Relaxed point defects in BiScSe3 (P21/m)

Each is one defect in a periodic cell, named by the atoms that it adds and removes. Nearby atoms may have rearranged, and its site needn't be the most stable one. Unless it was free, the lattice is the bulk crystal's, which may come from another functional.

One Bi vacancy (Bi11Sc12Se36), relaxed in r2SCAN:
59
Lattice="-7.5771 0 -9.4237 0.4682 0 -19.2786 -15.3884 -12.043 -9.2081" pbc="T T T"
Se -20.351 -10.392 -34.553
Se -14.618 -7.001 -31.599
Se -17.943 -9.026 -31.5
Sc -15.666 -9.002 -29.879
Se -13.32 -9.086 -28.673
Se -13.31 -4.983 -28.577
Se -16.663 -11.049 -28.517
Sc -14.388 -11.062 -27.271
Sc -14.101 -7.072 -27.156
Se -11.815 -6.819 -25.642
Se -7.731 -1.014 -25.631
Se -14.861 -9.243 -25.276
Se -19.936 -11.023 -25.161
Bi -5.583 -0.821 -23.985
Bi -13.046 -5.188 -23.935
Bi -9.364 -7.059 -23.74
Bi -9.261 -3.038 -23.737
Bi -17.042 -11.05 -23.461
Se -7.023 -2.975 -22.151
Se -10.335 -5.025 -22.082
Se -14.852 -11.098 -21.855
Se -18.119 -9.025 -21.868
Se -14.735 -7.035 -21.887
Sc -8.047 -5.062 -20.406
Sc -8.108 -0.976 -20.385
Sc -15.842 -9.004 -20.199
Se -5.815 -0.989 -19.069
Se -9.042 -3.054 -19.012
Se -8.926 -7.053 -18.91
Se -16.879 -11.011 -18.769
Se -13.602 -9.03 -18.816
Se -13.596 -5.029 -18.841
Sc -6.765 -3.024 -17.693
Sc -14.611 -11.028 -17.44
Sc -14.598 -7.017 -17.435
Se -7.753 -5.121 -16.01
Se -4.506 -2.978 -15.994
Se -7.859 -1.032 -15.967
Se -15.672 -9.018 -15.707
Se -12.349 -6.994 -15.741
Bi -5.625 -1.035 -14.376
Bi -13.43 -4.943 -14.165
Bi -9.458 -3.012 -14.164
Bi -13.426 -8.99 -14.134
Bi -9.336 -7.059 -14.038
Bi -17.355 -10.989 -13.832
Se -2.791 -1.005 -12.705
Se -10.519 -5.089 -12.565
Se -7.252 -3.019 -12.552
Se -15.12 -11.051 -12.353
Sc -8.248 -5.07 -10.812
Sc -8.342 -1.077 -10.823
Se -6.047 -1.055 -9.498
Se -9.278 -7.026 -9.37
Se -9.297 -3.06 -9.412
Sc -7.039 -3.028 -8.046
Se -8.106 -5.004 -6.303
Se -4.822 -2.895 -6.315
Se -3.026 -1.055 -3.118
